Relaxed point defects in BaY2S4 (Pnma)

Each is one defect in a periodic cell, named by the atoms that it adds and removes. Nearby atoms may have rearranged, and its site needn't be the most stable one. Unless it was free, the lattice is the bulk crystal's, which may come from another functional.

Ba in place of one S atom (Ba13S47Y24, charge +2, atomic moments summing to 0.9 μB), loosely relaxed in r2SCAN+rVV10:
84
Lattice="0 -12.092 0 -12.2159 0 0 0 0 -14.4958" pbc="T T T"
S -4.537 -11.084 -14.196
S -4.528 -7.038 -14.193
S -4.531 -3.04 -14.191
S -1.001 -11.085 -13.422
S -1 -7.058 -13.294
S -1.005 -3.028 -13.304
Y -7.032 -11.086 -13.086
Y -7.016 -7.038 -13.052
Y -11.388 -9.075 -13.012
Y -7.018 -3.038 -13.047
Y -11.39 -1.01 -13.003
Y -11.388 -5.037 -12.908
S -9.667 -11.089 -12.258
Ba -3.154 -9.059 -12.172
S -9.654 -7.043 -12.245
S -9.656 -3.044 -12.238
Ba -3.154 -1.025 -12.172
Ba -3.145 -5.042 -12.109
S -6.366 -9.075 -11.379
S -6.366 -1.002 -11.376
S -6.347 -5.04 -11.346
S -0.222 -9.066 -10.43
S -0.245 -1.026 -10.445
S -0.202 -5.054 -10.349
Ba -9.217 -8.955 -9.9
Ba -9.227 -1.132 -9.857
S -3.669 -11.085 -9.652
S -3.539 -7.092 -9.551
Ba -9.247 -5.056 -9.596
S -3.545 -2.991 -9.555
Y -1.132 -11.096 -8.942
Y -5.349 -9.033 -8.838
Y -5.259 -5.041 -8.808
Y -5.352 -1.044 -8.838
Y -0.897 -7.076 -8.704
Y -0.9 -3.022 -8.721
S -7.12 -7.046 -8.381
S -7.118 -3.04 -8.382
S -7.293 -11.078 -8.282
S -10.625 -7.204 -7.495
S -10.627 -2.954 -7.541
Ba -10.084 -10.962 -6.948
S -1.257 -9.206 -6.896
S -1.492 -5.045 -6.935
S -1.277 -0.894 -6.92
S -5.064 -9.051 -6.164
S -5.067 -1.018 -6.165
S -5.138 -5.035 -6.129
Y -11.182 -5.046 -5.875
Y -6.964 -7.039 -5.686
Y -6.962 -3.027 -5.692
Y -6.738 -11.073 -5.566
Y -11.372 -1.429 -5.383
Y -11.412 -8.646 -5.261
Ba -2.913 -11.091 -4.937
S -8.68 -9.097 -4.878
Ba -2.993 -7.023 -4.922
S -8.639 -5.03 -4.853
Ba -2.989 -3.049 -4.923
S -8.694 -0.936 -4.939
S -11.832 -11.109 -4.203
S -12.041 -3.336 -3.958
S -12.052 -6.68 -3.92
S -5.85 -7.064 -3.176
S -5.862 -3.006 -3.176
S -5.79 -11.087 -3.106
S -2.5 -9.077 -2.451
S -2.583 -5.035 -2.37
S -2.508 -1.002 -2.441
Ba -9.036 -11.088 -2.288
Ba -9.055 -7.008 -2.28
Ba -9.062 -3.058 -2.285
Y -0.814 -11.089 -1.601
Y -5.106 -9.043 -1.481
Y -0.94 -7.029 -1.452
Y -5.158 -5.037 -1.507
Y -0.93 -3.044 -1.464
Y -5.107 -1.034 -1.477
S -11.247 -9.036 -1.211
S -11.247 -1.042 -1.197
S -11.271 -5.035 -1.06
S -7.596 -9.053 -0.355
S -7.597 -1.026 -0.353
S -7.613 -5.036 -0.335

Ba in place of one S atom (Ba13S47Y24, charge +4), loosely relaxed in r2SCAN+rVV10:
84
Lattice="0 -12.092 0 -12.2159 0 0 0 0 -14.4958" pbc="T T T"
S -4.531 -11.085 -14.214
S -4.506 -7.039 -14.22
S -4.505 -3.039 -14.221
S -0.983 -11.084 -13.387
S -0.977 -7.08 -13.247
S -0.976 -2.995 -13.247
Y -7.019 -11.083 -13.102
Y -6.985 -7.032 -13.075
Y -6.984 -3.045 -13.076
Y -11.368 -9.087 -12.987
Y -11.369 -0.987 -12.989
Y -11.378 -5.038 -12.888
S -9.627 -3.04 -12.252
S -9.632 -11.085 -12.2
Ba -3.164 -9.064 -12.196
S -9.628 -7.037 -12.249
Ba -3.163 -1.015 -12.196
Ba -3.135 -5.038 -12.116
S -6.346 -9.067 -11.391
S -6.325 -5.037 -11.353
S -6.344 -1.008 -11.393
S -0.098 -9.186 -10.293
S -0.158 -5.036 -10.309
S -0.097 -0.888 -10.292
Ba -9.121 -8.906 -9.919
Ba -9.119 -1.174 -9.923
S -3.746 -11.084 -9.703
S -3.518 -7.11 -9.562
Ba -9.218 -5.038 -9.612
S -3.517 -2.967 -9.559
Y -1.315 -11.083 -8.862
Y -5.339 -9.005 -8.852
Y -5.339 -1.072 -8.853
Y -5.215 -5.038 -8.825
Y -0.892 -7.083 -8.716
Y -0.891 -2.991 -8.714
S -7.104 -7.023 -8.394
S -7.104 -3.054 -8.393
S -7.353 -11.086 -8.305
S -10.634 -7.216 -7.464
S -10.635 -2.855 -7.457
Ba -10.184 -11.097 -7.126
S -1.475 -5.037 -6.955
S -1.308 -9.19 -6.881
S -1.304 -0.884 -6.879
S -5.081 -9.055 -6.185
S -5.081 -1.021 -6.185
S -5.154 -5.04 -6.143
Y -11.188 -5.039 -5.874
Y -6.976 -7.043 -5.694
Y -6.975 -3.034 -5.693
Y -6.731 -11.084 -5.587
Y -11.438 -8.665 -5.283
Y -11.442 -1.411 -5.27
S -8.743 -9.181 -5.014
S -8.742 -0.899 -5.008
Ba -2.934 -11.084 -4.897
Ba -3.018 -7.014 -4.909
S -8.648 -5.038 -4.86
Ba -3.02 -3.062 -4.91
S -11.831 -11.081 -4.205
S -12.061 -6.698 -3.925
S -12.065 -3.387 -3.923
S -5.883 -7.082 -3.19
S -5.883 -2.997 -3.19
S -5.815 -11.085 -3.13
S -2.498 -9.071 -2.457
S -2.497 -1.006 -2.459
S -2.589 -5.039 -2.375
Ba -9.04 -11.083 -2.305
Ba -9.074 -7.013 -2.258
Ba -9.073 -3.064 -2.256
Y -0.839 -11.085 -1.574
Y -5.105 -9.05 -1.499
Y -5.16 -5.039 -1.537
Y -5.105 -1.028 -1.5
Y -0.958 -7.03 -1.432
Y -0.959 -3.048 -1.432
S -11.262 -9.044 -1.187
S -11.262 -1.033 -1.189
S -11.294 -5.039 -1.039
S -7.591 -9.056 -0.361
S -7.589 -1.02 -0.361
S -7.604 -5.039 -0.344

Ba in place of one S atom (Ba13S47Y24, charge +3, atomic moments summing to 0.5 μB), loosely relaxed in r2SCAN+rVV10:
84
Lattice="0 -12.092 0 -12.2159 0 0 0 0 -14.4958" pbc="T T T"
S -4.54 -11.085 -14.2
S -4.522 -7.039 -14.209
S -4.521 -3.038 -14.21
S -0.984 -11.084 -13.4
S -0.984 -7.074 -13.256
S -0.982 -3 -13.259
Y -7.03 -11.084 -13.091
Y -7.005 -7.035 -13.063
Y -7.004 -3.041 -13.064
Y -11.37 -9.081 -12.98
Y -11.367 -0.993 -12.981
Y -11.378 -5.037 -12.897
S -9.646 -11.083 -12.205
Ba -3.158 -9.061 -12.187
S -9.64 -7.033 -12.235
S -9.639 -3.044 -12.236
Ba -3.157 -1.017 -12.187
Ba -3.135 -5.038 -12.11
S -6.348 -9.07 -11.387
S -6.326 -5.037 -11.357
S -6.348 -1.006 -11.387
S -0.122 -9.162 -10.31
S -0.184 -5.037 -10.335
S -0.124 -0.915 -10.311
Ba -9.144 -8.911 -9.896
Ba -9.145 -1.168 -9.898
S -3.744 -11.085 -9.698
S -3.526 -7.104 -9.561
Ba -9.237 -5.039 -9.595
S -3.525 -2.975 -9.56
Y -1.296 -11.084 -8.877
Y -5.348 -9.007 -8.841
Y -5.236 -5.039 -8.819
Y -5.347 -1.072 -8.843
Y -0.894 -7.068 -8.711
Y -0.893 -3.007 -8.71
S -7.109 -7.027 -8.388
S -7.109 -3.052 -8.389
S -7.32 -11.087 -8.318
S -10.63 -7.174 -7.5
S -10.629 -2.904 -7.498
Ba -10.095 -11.083 -7.084
S -1.308 -9.185 -6.896
S -1.489 -5.037 -6.941
S -1.302 -0.889 -6.895
S -5.078 -9.064 -6.172
S -5.079 -1.011 -6.174
S -5.146 -5.039 -6.137
Y -11.189 -5.038 -5.865
Y -6.971 -7.043 -5.697
Y -6.972 -3.035 -5.697
Y -6.764 -11.084 -5.591
Y -11.411 -8.661 -5.327
Y -11.407 -1.413 -5.325
S -8.723 -9.141 -4.982
S -8.72 -0.935 -4.98
Ba -2.926 -11.085 -4.902
Ba -3.007 -7.023 -4.919
S -8.645 -5.038 -4.851
Ba -3.009 -3.054 -4.918
S -11.83 -11.083 -4.219
S -12.051 -6.72 -3.931
S -12.057 -3.357 -3.936
S -5.873 -7.081 -3.186
S -5.873 -2.999 -3.186
S -5.813 -11.084 -3.13
S -2.501 -9.07 -2.446
S -2.585 -5.041 -2.371
S -2.502 -1.008 -2.446
Ba -9.038 -11.084 -2.32
Ba -9.071 -7.019 -2.277
Ba -9.072 -3.058 -2.278
Y -0.827 -11.085 -1.588
Y -5.111 -9.052 -1.492
Y -5.163 -5.039 -1.528
Y -5.112 -1.025 -1.493
Y -0.94 -7.034 -1.437
Y -0.942 -3.047 -1.438
S -11.251 -9.05 -1.182
S -11.253 -1.03 -1.183
S -11.28 -5.04 -1.048
S -7.598 -9.057 -0.36
S -7.599 -1.019 -0.36
S -7.614 -5.038 -0.342

Y in place of one S atom (Ba12S47Y25, charge +1, atomic moments summing to 1.4 μB), loosely relaxed in r2SCAN+rVV10:
84
Lattice="0 -12.092 0 -12.2159 0 0 0 0 -14.4958" pbc="T T T"
S -4.581 -3.034 -14.151
S -4.581 -11.086 -14.14
S -4.592 -7.047 -14.149
S -1.018 -11.083 -13.457
S -1.021 -7.069 -13.355
S -1.025 -3.013 -13.349
Y -7.084 -11.088 -13.046
Y -11.412 -9.077 -12.975
Y -7.088 -7.058 -13.024
Y -7.081 -3.018 -13.032
Y -11.419 -1 -12.982
Y -11.417 -5.039 -12.939
S -9.708 -11.088 -12.189
S -9.71 -7.047 -12.185
S -9.706 -3.031 -12.197
Ba -3.153 -9.087 -12.126
Ba -3.166 -5.043 -12.142
Ba -3.154 -0.992 -12.123
S -6.401 -5.034 -11.357
S -6.404 -9.093 -11.342
S -6.401 -0.989 -11.34
S -0.282 -9.084 -10.416
S -0.283 -5.034 -10.418
S -0.282 -0.994 -10.42
Ba -9.314 -1.099 -9.754
Ba -9.315 -8.983 -9.741
S -3.613 -7.058 -9.621
Ba -9.272 -5.037 -9.627
S -3.61 -3.017 -9.62
S -3.593 -11.084 -9.546
Y -5.318 -9.039 -8.841
Y -0.994 -7.037 -8.764
Y -5.321 -5.033 -8.826
Y -0.989 -3.036 -8.759
Y -5.318 -1.032 -8.824
Y -0.911 -11.087 -8.715
S -7.139 -7.061 -8.373
S -7.144 -3.013 -8.373
S -7.274 -11.091 -8.262
S -10.714 -7.036 -7.629
S -10.712 -3.028 -7.612
S -1.55 -9.051 -6.953
S -1.554 -5.038 -6.95
S -1.557 -1.026 -6.942
Y -9.499 -11.122 -6.685
S -5.04 -9.019 -6.158
S -5.142 -5.038 -6.142
S -5.049 -1.044 -6.146
Y -11.245 -5.037 -5.852
Y -11.452 -8.773 -5.688
Y -6.95 -7.042 -5.691
Y -6.955 -3.024 -5.69
Y -11.481 -1.306 -5.646
Y -6.619 -11.06 -5.522
S -8.668 -9.122 -4.987
Ba -2.904 -11.08 -4.934
Ba -2.983 -7.016 -4.897
S -8.655 -5.038 -4.895
Ba -3.001 -3.066 -4.892
S -8.679 -0.973 -4.948
S -11.79 -11.076 -4.297
S -11.998 -6.87 -4.021
S -12.028 -3.238 -4.02
S -5.863 -7.074 -3.155
S -5.866 -3.008 -3.153
S -5.781 -11.088 -3.05
S -2.511 -9.085 -2.421
Ba -9.087 -7.044 -2.362
Ba -9.089 -3.037 -2.352
S -2.512 -0.994 -2.422
Ba -9.036 -11.083 -2.348
S -2.579 -5.045 -2.337
Y -0.785 -11.084 -1.634
Y -0.874 -7.046 -1.528
Y -5.181 -5.04 -1.484
Y -0.883 -3.038 -1.521
Y -5.112 -9.046 -1.439
Y -5.113 -1.036 -1.438
S -11.223 -9.066 -1.172
S -11.227 -1.017 -1.181
S -11.247 -5.041 -1.097
S -7.628 -1.014 -0.353
S -7.625 -9.061 -0.35
S -7.651 -5.043 -0.331

Y in place of one S atom (Ba12S47Y25, charge +3), relaxed in r2SCAN+rVV10:
84
Lattice="0 -12.092 0 -12.2159 0 0 0 0 -14.4958" pbc="T T T"
Y -9.656 -11.085 -14.351
S -4.393 -11.087 -14.168
S -4.648 -7.086 -14.153
S -4.647 -2.996 -14.154
S -1.078 -6.982 -13.396
S -1.076 -3.098 -13.398
S -0.852 -11.087 -13.319
Y -7.103 -7.033 -12.991
Y -7.104 -3.048 -12.99
Y -11.388 -5.04 -12.895
Y -6.645 -11.087 -12.83
Y -11.611 -8.856 -12.712
Y -11.61 -1.223 -12.713
Ba -3.144 -9.035 -12.092
S -9.703 -7.07 -12.092
Ba -3.229 -5.041 -12.119
S -9.704 -3.011 -12.09
Ba -3.142 -1.046 -12.091
S -6.349 -8.99 -11.295
S -6.42 -5.04 -11.338
S -6.346 -1.091 -11.295
S -0.288 -5.04 -10.386
S -0.293 -9.078 -10.285
S -0.294 -1.002 -10.286
S -3.585 -11.086 -9.644
S -3.569 -7.038 -9.605
S -3.569 -3.043 -9.605
Ba -9.242 -9.06 -9.519
Ba -9.266 -5.04 -9.544
Ba -9.241 -1.021 -9.517
Y -5.231 -9.046 -8.768
Y -5.286 -5.041 -8.793
Y -5.23 -1.035 -8.769
Y -0.986 -7.013 -8.665
Y -0.985 -3.067 -8.665
Y -1.029 -11.086 -8.632
S -7.064 -11.086 -8.43
S -7.094 -7.055 -8.357
S -7.094 -3.026 -8.357
S -10.729 -11.086 -7.573
S -10.708 -7.043 -7.554
S -10.708 -3.038 -7.555
S -1.569 -9.054 -6.879
S -1.569 -1.026 -6.879
S -1.518 -5.04 -6.844
S -5.09 -9.056 -6.098
S -5.093 -5.04 -6.107
S -5.09 -1.025 -6.098
Y -6.856 -11.086 -5.793
Y -11.298 -9.06 -5.794
Y -11.298 -1.02 -5.795
Y -6.918 -7.029 -5.683
Y -11.231 -5.04 -5.73
Y -6.919 -3.051 -5.682
S -8.636 -9.046 -5.05
S -8.636 -1.033 -5.05
Ba -2.961 -11.086 -4.872
Ba -2.968 -7.047 -4.867
Ba -2.967 -3.032 -4.867
S -8.631 -5.041 -4.83
S -11.957 -11.086 -4.068
S -11.912 -7.082 -4.047
S -11.911 -2.998 -4.046
S -5.829 -11.087 -3.162
S -5.873 -7.083 -3.106
S -5.872 -2.999 -3.105
Ba -9.01 -11.085 -2.911
Ba -9.052 -7.079 -2.352
Ba -9.051 -3 -2.352
S -2.51 -9.056 -2.325
S -2.54 -5.041 -2.313
S -2.511 -1.026 -2.324
Y -0.816 -7.014 -1.588
Y -0.814 -3.067 -1.588
Y -0.885 -11.087 -1.541
Y -5.115 -9.076 -1.486
Y -5.116 -1.005 -1.485
Y -5.183 -5.041 -1.45
S -11.196 -5.041 -1.093
S -11.133 -9.149 -0.993
S -11.131 -0.933 -0.994
S -7.677 -5.04 -0.314
S -7.664 -9.27 -0.245
S -7.664 -0.812 -0.242

Y in place of one S atom (Ba12S47Y25, charge +5), loosely relaxed in r2SCAN+rVV10:
84
Lattice="0 -12.092 0 -12.2159 0 0 0 0 -14.4958" pbc="T T T"
S -4.544 -11.085 -14.194
S -4.542 -7.04 -14.202
S -4.542 -3.039 -14.202
S -1.009 -11.086 -13.376
S -0.997 -7.082 -13.29
S -0.997 -2.996 -13.291
Y -7.044 -11.085 -13.085
Y -7.028 -7.042 -13.055
Y -7.028 -3.036 -13.055
Y -11.384 -9.079 -12.993
Y -11.384 -0.999 -12.993
Y -11.395 -5.039 -12.924
S -9.665 -11.086 -12.221
Ba -3.178 -9.068 -12.184
S -9.663 -7.044 -12.243
Ba -3.153 -5.039 -12.155
S -9.663 -3.035 -12.244
Ba -3.178 -1.014 -12.183
S -6.406 -9.091 -11.354
S -6.368 -5.039 -11.361
S -6.407 -0.985 -11.354
S -0.206 -5.039 -10.363
S -0.196 -9.163 -10.341
S -0.2 -0.917 -10.342
Ba -9.228 -8.947 -9.876
Ba -9.229 -1.134 -9.875
Ba -9.242 -5.039 -9.666
S -3.774 -11.085 -9.649
S -3.569 -7.08 -9.607
S -3.571 -2.998 -9.604
Y -1.294 -11.085 -8.85
Y -5.337 -8.952 -8.883
Y -5.28 -5.039 -8.861
Y -5.34 -1.124 -8.883
Y -0.955 -7.058 -8.768
Y -0.956 -3.021 -8.767
S -7.146 -7.034 -8.383
S -7.145 -3.045 -8.382
S -7.605 -11.086 -8.113
S -10.663 -7.18 -7.533
S -10.663 -2.899 -7.534
S -1.493 -5.041 -6.968
S -1.446 -9.116 -6.926
S -1.448 -0.962 -6.925
Y -9.644 -11.084 -6.422
S -5.05 -9.036 -6.208
S -5.136 -5.039 -6.17
S -5.048 -1.044 -6.208
Y -11.206 -5.038 -5.9
Y -6.933 -7.001 -5.701
Y -6.935 -3.076 -5.7
Y -6.513 -11.087 -5.53
Y -11.526 -8.602 -5.469
Y -11.528 -1.477 -5.469
S -8.706 -9.16 -5.007
S -8.705 -0.916 -5.007
Ba -2.868 -11.084 -4.903
Ba -3.018 -6.998 -4.895
S -8.653 -5.04 -4.886
Ba -3.017 -3.082 -4.895
S -11.669 -11.086 -4.519
S -12.061 -6.719 -3.965
S -12.061 -3.362 -3.965
S -5.894 -7.089 -3.187
S -5.892 -2.991 -3.187
S -5.805 -11.085 -3.076
S -2.499 -9.079 -2.476
S -2.496 -0.998 -2.476
S -2.609 -5.041 -2.36
Ba -9.091 -7.019 -2.26
Ba -9.091 -3.058 -2.262
Ba -9.035 -11.085 -2.238
Y -0.9 -11.083 -1.5
Y -5.103 -9.036 -1.464
Y -0.958 -7.031 -1.457
Y -5.189 -5.04 -1.518
Y -0.959 -3.05 -1.457
Y -5.102 -1.043 -1.464
S -11.289 -9.083 -1.218
S -11.292 -0.995 -1.219
S -11.297 -5.04 -1.082
S -7.604 -9.054 -0.355
S -7.604 -1.023 -0.356
S -7.64 -5.039 -0.335

Y in place of one S atom (Ba12S47Y25, charge -1), loosely relaxed in r2SCAN+rVV10:
84
Lattice="0 -12.092 0 -12.2159 0 0 0 0 -14.4958" pbc="T T T"
S -4.627 -11.087 -14.188
S -4.633 -3.029 -14.22
S -4.629 -7.096 -14.142
S -1.013 -11.083 -13.361
S -0.984 -7.074 -13.377
S -0.994 -3.027 -13.372
Y -7.169 -11.113 -13.167
Y -7.152 -3.104 -13.165
Y -7.093 -7.119 -12.989
Y -11.363 -5.056 -12.954
Y -11.371 -9.08 -12.917
Y -11.395 -1 -12.948
Ba -3.134 -5.058 -12.258
Ba -3.138 -9.071 -12.15
Ba -3.182 -1.031 -12.207
S -9.69 -11.095 -12.058
S -9.677 -7.067 -12.075
S -9.703 -3.022 -12.138
S -6.42 -1.119 -11.598
S -6.411 -5.02 -11.381
S -6.376 -9.207 -11.217
S -0.281 -9.068 -10.397
S -0.185 -5.069 -10.414
S -0.296 -1.004 -10.401
Y -6.297 -11.524 -9.758
S -3.432 -3.122 -9.801
S -3.512 -6.901 -9.703
Ba -9.208 -4.988 -9.609
Ba -9.431 -1.072 -9.578
S -3.688 -11.07 -9.542
Ba -9.281 -9.047 -9.522
Y -5.287 -4.907 -8.885
Y -0.917 -3.107 -8.764
Y -1.019 -11.064 -8.734
Y -5.124 -8.723 -8.691
Y -0.949 -7.041 -8.723
S -7.099 -6.94 -8.379
S -6.811 -2.634 -8.398
Y -4.25 -1.263 -8.108
S -10.742 -11.099 -7.592
S -10.689 -7.036 -7.577
S -10.687 -3.019 -7.559
S -1.676 -1.038 -6.977
S -1.599 -9.052 -6.939
S -1.537 -5.035 -6.917
S -5.104 -4.973 -6.185
S -5.134 -9.032 -6.072
Y -6.99 -11.026 -5.801
Y -11.306 -9.064 -5.799
Y -11.282 -5.048 -5.772
Y -11.311 -0.997 -5.777
Y -6.951 -6.998 -5.691
Y -6.957 -2.983 -5.712
S -5.126 -0.957 -5.702
S -8.683 -9.044 -4.952
S -8.693 -0.966 -4.962
Ba -2.986 -7.02 -4.872
S -8.663 -5.01 -4.919
Ba -2.974 -11.017 -4.788
Ba -2.949 -3.06 -4.775
S -12.004 -11.08 -4.117
S -11.981 -7.06 -4.106
S -11.99 -3.015 -4.107
S -5.942 -11.026 -3.18
S -5.86 -7.056 -3.171
S -5.915 -3.082 -3.139
Ba -9.103 -11.073 -2.415
Ba -9.096 -7.073 -2.399
Ba -9.108 -3.036 -2.411
S -2.562 -9.054 -2.323
S -2.556 -5.065 -2.31
S -2.563 -1.003 -2.325
Y -0.829 -7.069 -1.557
Y -0.844 -3.025 -1.551
Y -0.85 -11.085 -1.541
Y -5.195 -9.077 -1.478
Y -5.184 -5.07 -1.475
Y -5.209 -0.999 -1.534
S -11.228 -9.085 -1.114
S -11.229 -5.043 -1.14
S -11.239 -1.005 -1.132
S -7.694 -9.05 -0.354
S -7.686 -5.132 -0.363
S -7.712 -1.031 -0.442

Y in place of one S atom (Ba12S47Y25, charge +2, atomic moments summing to 0.6 μB), loosely relaxed in r2SCAN+rVV10:
84
Lattice="0 -12.092 0 -12.2159 0 0 0 0 -14.4958" pbc="T T T"
Y -9.651 -11.08 -14.222
S -4.391 -11.086 -14.196
S -4.639 -7.079 -14.153
S -4.635 -3.004 -14.153
S -1.103 -6.97 -13.399
S -1.1 -3.113 -13.4
S -0.876 -11.09 -13.317
Y -7.107 -7.048 -13.006
Y -7.106 -3.028 -13.011
Y -6.693 -11.092 -12.866
Y -11.404 -5.045 -12.903
Y -11.62 -8.856 -12.744
Y -11.626 -1.228 -12.728
Ba -3.164 -9.049 -12.1
S -9.708 -7.058 -12.091
Ba -3.234 -5.042 -12.113
S -9.71 -3.026 -12.096
Ba -3.163 -1.034 -12.102
S -6.356 -8.992 -11.292
S -6.425 -5.036 -11.347
S -6.353 -1.092 -11.289
S -0.293 -5.039 -10.375
S -0.301 -9.08 -10.291
S -0.307 -1 -10.284
S -3.586 -11.086 -9.626
Ba -9.243 -9.063 -9.556
S -3.574 -7.04 -9.597
Ba -9.267 -5.039 -9.561
S -3.573 -3.04 -9.597
Ba -9.242 -1.016 -9.561
Y -5.247 -9.048 -8.776
Y -5.3 -5.04 -8.805
Y -5.246 -1.033 -8.774
Y -0.986 -7.022 -8.668
Y -0.987 -3.061 -8.663
Y -1.025 -11.083 -8.631
S -7.078 -11.086 -8.417
S -7.104 -7.054 -8.35
S -7.104 -3.025 -8.348
S -10.718 -11.086 -7.582
S -10.704 -7.045 -7.563
S -10.704 -3.034 -7.563
S -1.561 -9.055 -6.868
S -1.559 -1.022 -6.869
S -1.514 -5.042 -6.846
S -5.086 -9.059 -6.103
S -5.092 -5.041 -6.119
S -5.086 -1.022 -6.101
Y -6.857 -11.086 -5.775
Y -11.282 -9.06 -5.795
Y -11.282 -1.019 -5.795
Y -6.915 -7.034 -5.675
Y -11.227 -5.04 -5.736
Y -6.914 -3.046 -5.673
S -8.631 -9.057 -5.016
S -8.63 -1.023 -5.015
Ba -2.954 -11.085 -4.854
Ba -2.964 -7.046 -4.855
Ba -2.961 -3.033 -4.855
S -8.627 -5.04 -4.837
S -11.933 -11.086 -4.07
S -11.908 -7.078 -4.059
S -11.905 -3.002 -4.058
S -5.828 -11.087 -3.167
S -5.855 -7.076 -3.117
S -5.851 -3.008 -3.117
Ba -9.014 -11.085 -2.821
S -2.508 -9.061 -2.333
Ba -9.048 -7.079 -2.341
S -2.527 -5.042 -2.319
Ba -9.045 -2.995 -2.34
S -2.509 -1.019 -2.334
Y -0.801 -7.039 -1.581
Y -0.803 -3.046 -1.583
Y -0.841 -11.088 -1.53
Y -5.118 -9.081 -1.479
Y -5.166 -5.041 -1.454
Y -5.123 -1.001 -1.476
S -11.193 -5.039 -1.096
S -11.148 -9.117 -0.992
S -11.142 -0.961 -0.982
S -7.646 -9.228 -0.277
S -7.662 -5.039 -0.322
S -7.647 -0.85 -0.283

Y in place of one S atom (Ba12S47Y25, charge +4, atomic moments summing to 0.5 μB), loosely relaxed in r2SCAN+rVV10:
84
Lattice="0 -12.092 0 -12.2159 0 0 0 0 -14.4958" pbc="T T T"
Y -9.725 -11.086 -14.285
S -4.312 -11.087 -14.191
S -4.654 -7.098 -14.147
S -4.654 -2.984 -14.148
S -1.113 -6.947 -13.421
S -1.112 -3.133 -13.421
S -0.69 -11.086 -13.301
Y -7.096 -7.033 -12.985
Y -7.096 -3.048 -12.984
Y -6.558 -11.087 -12.899
Y -11.371 -5.04 -12.901
Y -11.652 -8.745 -12.734
Y -11.651 -1.333 -12.734
Ba -3.138 -9.031 -12.07
S -9.702 -7.077 -12.088
Ba -3.26 -5.041 -12.107
S -9.702 -3.004 -12.087
Ba -3.138 -1.051 -12.069
S -6.375 -9.019 -11.302
S -6.431 -5.04 -11.326
S -6.372 -1.061 -11.302
S -0.28 -5.04 -10.401
S -0.263 -9.086 -10.297
S -0.263 -0.994 -10.297
S -3.58 -11.086 -9.651
S -3.566 -7.041 -9.606
S -3.566 -3.04 -9.606
Ba -9.242 -9.047 -9.464
Ba -9.266 -5.04 -9.526
Ba -9.241 -1.033 -9.465
Y -5.231 -9.047 -8.771
Y -5.28 -5.04 -8.778
Y -5.23 -1.033 -8.772
Y -0.98 -7.013 -8.671
Y -0.979 -3.068 -8.671
Y -1.024 -11.086 -8.632
S -7.062 -11.087 -8.418
S -7.091 -7.054 -8.356
S -7.091 -3.026 -8.356
S -10.73 -11.086 -7.568
S -10.708 -7.045 -7.546
S -10.708 -3.035 -7.546
S -1.569 -9.055 -6.892
S -1.519 -5.04 -6.859
S -1.568 -1.025 -6.891
S -5.096 -9.059 -6.102
S -5.1 -5.04 -6.098
S -5.096 -1.023 -6.102
Y -6.859 -11.086 -5.781
Y -11.306 -9.066 -5.786
Y -11.305 -1.014 -5.786
Y -6.926 -7.031 -5.681
Y -11.235 -5.04 -5.731
Y -6.927 -3.05 -5.68
S -8.644 -9.053 -5.05
S -8.643 -1.027 -5.047
Ba -2.961 -11.086 -4.882
Ba -2.973 -7.048 -4.886
Ba -2.972 -3.032 -4.886
S -8.636 -5.041 -4.832
S -11.912 -7.084 -4.053
S -11.912 -2.997 -4.052
S -11.956 -11.086 -4.047
S -5.828 -11.087 -3.15
S -5.88 -7.078 -3.104
S -5.88 -3.004 -3.102
Ba -9.001 -11.084 -2.893
Ba -9.049 -7.073 -2.359
Ba -9.048 -3.005 -2.359
S -2.506 -9.053 -2.336
S -2.557 -5.041 -2.329
S -2.506 -1.029 -2.336
Y -0.828 -6.998 -1.625
Y -0.828 -3.084 -1.625
Y -0.897 -11.087 -1.544
Y -5.103 -9.062 -1.506
Y -5.103 -1.018 -1.505
Y -5.195 -5.041 -1.441
S -11.2 -5.041 -1.096
S -11.121 -9.141 -0.983
S -11.119 -0.941 -0.983
S -7.688 -5.04 -0.302
S -7.688 -9.305 -0.216
S -7.688 -0.777 -0.214
